Relaxed structures from a DFT study of these cases:
- Rh (Fm-3m)
- pseudomorphic Rh on Fe(110)

They can include metastable forms and reference structures, such as a clean host or a free molecule. Learned potentials proposed many of the starting structures, and made any amorphous part.

Whole layers (Fe8Rh, net moment 17.5 μB), relaxed in PBEsol with the first 2 atoms held:
9
Lattice="2.4133 0 0 1.6088 2.2752 0 0 0 35.2376" pbc="T T F"
Fe 0 0 1.952
Fe 0.804 1.138 3.923
Fe 2.411 0.001 5.897
Fe 3.214 1.14 7.857
Fe 2.407 0.003 9.827
Fe 3.211 1.141 11.795
Fe 1.608 2.275 13.772
Fe 0.807 1.134 15.755
Rh 2.036 0.266 17.828

Whole layers (Fe8Rh, net moment 18.1 μB), relaxed in rev-vdW-DF2 with the first 2 atoms held:
9
Lattice="2.436 0 0 1.624 2.2967 0 0 0 35.5701" pbc="T T F"
Fe 0 0 1.971
Fe 0.812 1.148 3.96
Fe 2.435 0.001 5.957
Fe 3.246 1.15 7.935
Fe 2.433 0.002 9.921
Fe 3.245 1.151 11.908
Fe 1.627 2.295 13.906
Fe 0.817 1.146 15.911
Rh 2.058 0.268 18.006

Whole layers (Fe8Rh, net moment 19.7 μB), relaxed in RPBE with the first 2 atoms held:
9
Lattice="2.4775 0 0 1.6517 2.3358 0 0 0 36.1758" pbc="T T F"
Fe 0 0 2.004
Fe 0.826 1.168 4.027
Fe 0 0 6.066
Fe 0.826 1.168 8.086
Fe 1.652 2.336 10.104
Fe 0.826 1.168 12.131
Fe 2.477 0 14.167
Fe 0.826 1.167 16.226
Rh 1.659 2.33 18.378

Whole layers (Fe8Rh, net moment 22.6 μB), relaxed in r2SCAN+rVV10 with the first 2 atoms held:
9
Lattice="2.4723 0 0 1.6482 2.3309 0 0 0 36.1" pbc="T T F"
Fe 0 0 2
Fe 0.824 1.165 4.019
Fe 1.649 2.33 6.037
Fe 0.826 1.164 8.055
Fe 1.651 2.328 10.074
Fe 0.828 1.162 12.093
Fe 1.653 2.327 14.105
Fe 0.83 1.161 16.138
Rh 1.655 2.326 18.228

Whole layers (Fe8Rh2, net moment 17 μB), relaxed in PBEsol with the first 2 atoms held:
10
Lattice="2.4133 0 0 1.6088 2.2752 0 0 0 35.2376" pbc="T T F"
Fe 0 0 1.952
Fe 0.804 1.138 3.923
Fe 2.409 0.002 5.897
Fe 3.21 1.142 7.858
Fe 2.403 0.006 9.828
Fe 3.204 1.145 11.798
Fe 2.4 0.007 13.774
Fe 3.192 1.153 15.746
Rh 2.003 0.289 17.837
Rh 0.844 1.109 20.104

Whole layers (Fe8Rh2, net moment 17.6 μB), relaxed in rev-vdW-DF2 with the first 2 atoms held:
10
Lattice="2.436 0 0 1.624 2.2967 0 0 0 35.5701" pbc="T T F"
Fe 0 0 1.971
Fe 0.812 1.148 3.96
Fe 0 0 5.956
Fe 0.813 1.148 7.935
Fe 0 0 9.921
Fe 3.247 1.149 11.907
Fe 2.435 0.001 13.902
Fe 3.233 1.159 15.894
Rh 2.048 0.275 18.01
Rh 0.884 1.1 20.296

Whole layers (Fe8Rh2, net moment 19.2 μB), relaxed in RPBE with the first 2 atoms held:
10
Lattice="2.4775 0 0 1.6517 2.3358 0 0 0 36.1758" pbc="T T F"
Fe 0 0 2.004
Fe 0.826 1.168 4.027
Fe 1.653 2.335 6.066
Fe 0.83 1.165 8.086
Fe 1.657 2.332 10.105
Fe 0.832 1.163 12.131
Fe 1.659 2.331 14.169
Fe 0.83 1.166 16.21
Rh 2.343 0.096 18.376
Rh 1.19 0.913 20.67

Whole layers (Fe8Rh2, net moment 22.8 μB), relaxed in r2SCAN+rVV10 with the first 2 atoms held:
10
Lattice="2.4723 0 0 1.6482 2.3309 0 0 0 36.1" pbc="T T F"
Fe 0 0 2
Fe 0.824 1.165 4.019
Fe 1.65 2.33 6.036
Fe 0.829 1.162 8.054
Fe 1.657 2.325 10.073
Fe 0.834 1.159 12.094
Fe 1.65 2.33 14.109
Fe 3.278 1.179 16.119
Rh 2.402 0.05 18.232
Rh 1.235 0.873 20.478

Whole layers (Fe8Rh3, net moment 23 μB), relaxed in r2SCAN+rVV10 with the first 2 atoms held:
11
Lattice="2.4723 0 0 1.6482 2.3309 0 0 0 36.1" pbc="T T F"
Fe 0 0 2
Fe 0.824 1.165 4.019
Fe 1.654 2.327 6.036
Fe 0.838 1.156 8.053
Fe 1.67 2.316 10.071
Fe 0.85 1.148 12.091
Fe 1.668 2.318 14.105
Fe 3.296 1.167 16.12
Rh 2.446 0.021 18.234
Rh 1.266 0.854 20.491
Rh 1.653 2.328 22.696

Whole layers (Fe8Rh3, net moment 17.3 μB), relaxed in PBEsol with the first 2 atoms held:
11
Lattice="2.4133 0 0 1.6088 2.2752 0 0 0 35.2376" pbc="T T F"
Fe 0 0 1.952
Fe 0.804 1.138 3.923
Fe 1.613 2.273 5.897
Fe 0.812 1.132 7.858
Fe 1.621 2.267 9.828
Fe 0.82 1.126 11.797
Fe 1.633 2.258 13.773
Fe 0.823 1.125 15.748
Rh 2.08 0.237 17.855
Rh 0.939 1.044 20.128
Rh 2.207 1.859 22.379

Whole layers (Fe8Rh3, net moment 17.9 μB), relaxed in rev-vdW-DF2 with the first 2 atoms held:
11
Lattice="2.436 0 0 1.624 2.2967 0 0 0 35.5701" pbc="T T F"
Fe 0 0 1.971
Fe 0.812 1.148 3.96
Fe 0 0 5.956
Fe 0.812 1.148 7.935
Fe 0 0 9.92
Fe 3.248 1.149 11.906
Fe 1.626 2.296 13.903
Fe 3.238 1.155 15.9
Rh 2.084 0.25 18.029
Rh 0.933 1.065 20.319
Rh 2.213 1.887 22.588

Whole layers (Fe8Rh3, net moment 19.1 μB), relaxed in RPBE with the first 2 atoms held:
11
Lattice="2.4775 0 0 1.6517 2.3358 0 0 0 36.1758" pbc="T T F"
Fe 0 0 2.004
Fe 0.826 1.168 4.027
Fe 2.477 0.001 6.065
Fe 3.303 1.168 8.085
Fe 0 0 10.104
Fe 0.826 1.168 12.13
Fe 2.477 0.001 14.169
Fe 3.297 1.173 16.215
Rh 2.415 0.044 18.388
Rh 1.255 0.865 20.688
Rh 2.552 1.702 22.964

Whole layers (Fe8Rh3, net moment 21.2 μB), relaxed in r2SCAN+rVV10 with the first 2 atoms held:
11
Lattice="2.4723 0 0 1.6482 2.3309 0 0 0 36.1" pbc="T T F"
Fe 0 0 2
Fe 0.824 1.165 4.019
Fe 1.649 2.331 6.036
Fe 0.827 1.164 8.053
Fe 1.652 2.33 10.072
Fe 3.295 1.167 12.09
Fe 2.457 0.012 14.104
Fe 3.258 1.194 16.118
Rh 2.401 0.051 18.233
Rh 1.239 0.873 20.481
Rh 2.516 1.721 22.699

Whole layers (Fe8Rh, net moment 12.6 μB), relaxed in PBEsol with the first 2 atoms held:
9
Lattice="2.4133 0 0 1.6088 2.2752 0 0 0 35.2376" pbc="T T F"
Fe 0 0 1.952
Fe 0.804 1.138 3.923
Fe 1.61 2.274 5.896
Fe 0.807 1.134 7.857
Fe 1.612 2.27 9.823
Fe 0.811 1.129 11.799
Fe 4.019 2.274 13.779
Rh 2.826 1.411 15.886
Fe 2.379 0.02 18.002

Whole layers (Fe8Rh, net moment 13 μB), relaxed in rev-vdW-DF2 with the first 2 atoms held:
9
Lattice="2.436 0 0 1.624 2.2967 0 0 0 35.5701" pbc="T T F"
Fe 0 0 1.971
Fe 0.812 1.148 3.96
Fe 1.625 2.296 5.955
Fe 0.814 1.147 7.934
Fe 1.626 2.296 9.919
Fe 0.816 1.146 11.916
Fe 2.429 0.006 13.919
Rh 2.857 1.426 16.048
Fe 2.409 0.02 18.188

Whole layers (Fe8Rh, net moment 13.7 μB), relaxed in RPBE with the first 2 atoms held:
9
Lattice="2.4775 0 0 1.6517 2.3358 0 0 0 36.1758" pbc="T T F"
Fe 0 0 2.004
Fe 0.826 1.168 4.027
Fe 0 0 6.065
Fe 0.827 1.167 8.084
Fe 1.654 2.334 10.111
Fe 0.831 1.165 12.149
Fe 1.672 2.323 14.198
Rh 1.206 0.9 16.366
Fe 1.717 2.291 18.533

Whole layers (Fe8Rh, net moment 22.9 μB), relaxed in r2SCAN+rVV10 with the first 2 atoms held:
9
Lattice="2.4723 0 0 1.6482 2.3309 0 0 0 36.1" pbc="T T F"
Fe 0 0 2
Fe 0.824 1.165 4.019
Fe 2.471 0.001 6.035
Fe 3.294 1.167 8.051
Fe 2.469 0.003 10.069
Fe 3.292 1.169 12.085
Fe 2.468 0.004 14.092
Rh 3.294 1.169 16.239
Fe 2.471 0.003 18.367
